IrSeBr (Pmmn)

This crystal was built from IrSBr (Pmmn; itself a constructed crystal) by replacing S by Se.

Method
The geometry is from r2SCAN+D3(BJ) (our DFT code, 500 eV cutoff) under symmetry constraints. Single-point runs followed with the hybrid HSE06+D3(BJ) (our DFT code) and the hybrid HISS (our DFT code). Values from rVV10 (our DFT code) follow a separate relaxation.

Computing times, on virtual CPUs of a shared AMD EPYC server
Method | k-points | One run
r2SCAN+D3(BJ) (our DFT code) | 11×8×5 | 79 s on 1 CPU
r2SCAN+D3(BJ) (VASP) | 11×8×5 | not given
rVV10 (our DFT code) | 11×8×5 | 46 s on 1 CPU
r2SCAN-L (VASP) | 11×8×5 | not given
r2SCAN+rVV10 (VASP) | 11×8×5 | not given
HISS (our DFT code) | 6×5×3 | 51 s on 2 CPUs
HSE06+D3(BJ) (our DFT code) | 10×8×5 | 48 s on 8 CPUs
One run is the wall time to compute the 6-atom cell from scratch, at fixed geometry with those k-points, plus any analysis of its bands, orbitals and charges, which differs between methods.

Spin-orbit coupling is left out of the properties listed below, though the crystal holds Ir. The formation energy's elemental references include the Br2 molecule. HISS is a doubly range-separated hybrid on PBE, with exact exchange only at middle range.

Structure
The crystal is orthorhombic (Pmmn). Its primitive cell in fractional coordinates:
a, b, c = 3.701, 4.877, 7.731 Å; α, β, γ = 90°, 90°, 90°
Se 0 0.5 0.068
Se 0.5 0 0.932
Br 0 0.5 0.6349
Br 0.5 0 0.3651
Ir 0 0 0.1388
Ir 0.5 0.5 0.8612

Ir has 2 Br at 2.55 and 4 Se at 2.45 to 2.50 Å.

Properties
Property | Method and value
Band gap (eV) | r2SCAN+D3(BJ) gives 0.00, HSE06+D3(BJ) gives 0.62, rVV10 gives 0.00, HISS gives 1.32
Formation energy (eV/atom) | r2SCAN+D3(BJ) gives −0.433, rVV10 gives −0.339
Volume per atom (Å³) | r2SCAN+D3(BJ) gives 23.26, rVV10 gives 24.10
Bulk modulus (GPa) | rVV10 gives 41
Harmonic-mean electron mass (m_e) | HSE06+D3(BJ) gives 0.235
Harmonic-mean hole mass (m_e) | HSE06+D3(BJ) gives 0.25
Shear modulus (GPa) | rVV10 gives 27
Highest TO phonon at Γ (cm⁻¹) | rVV10 gives 240

It has no band gap in r2SCAN+D3(BJ).

Stability
At 0 K, rVV10 finds no imaginary vibration at the zone centre.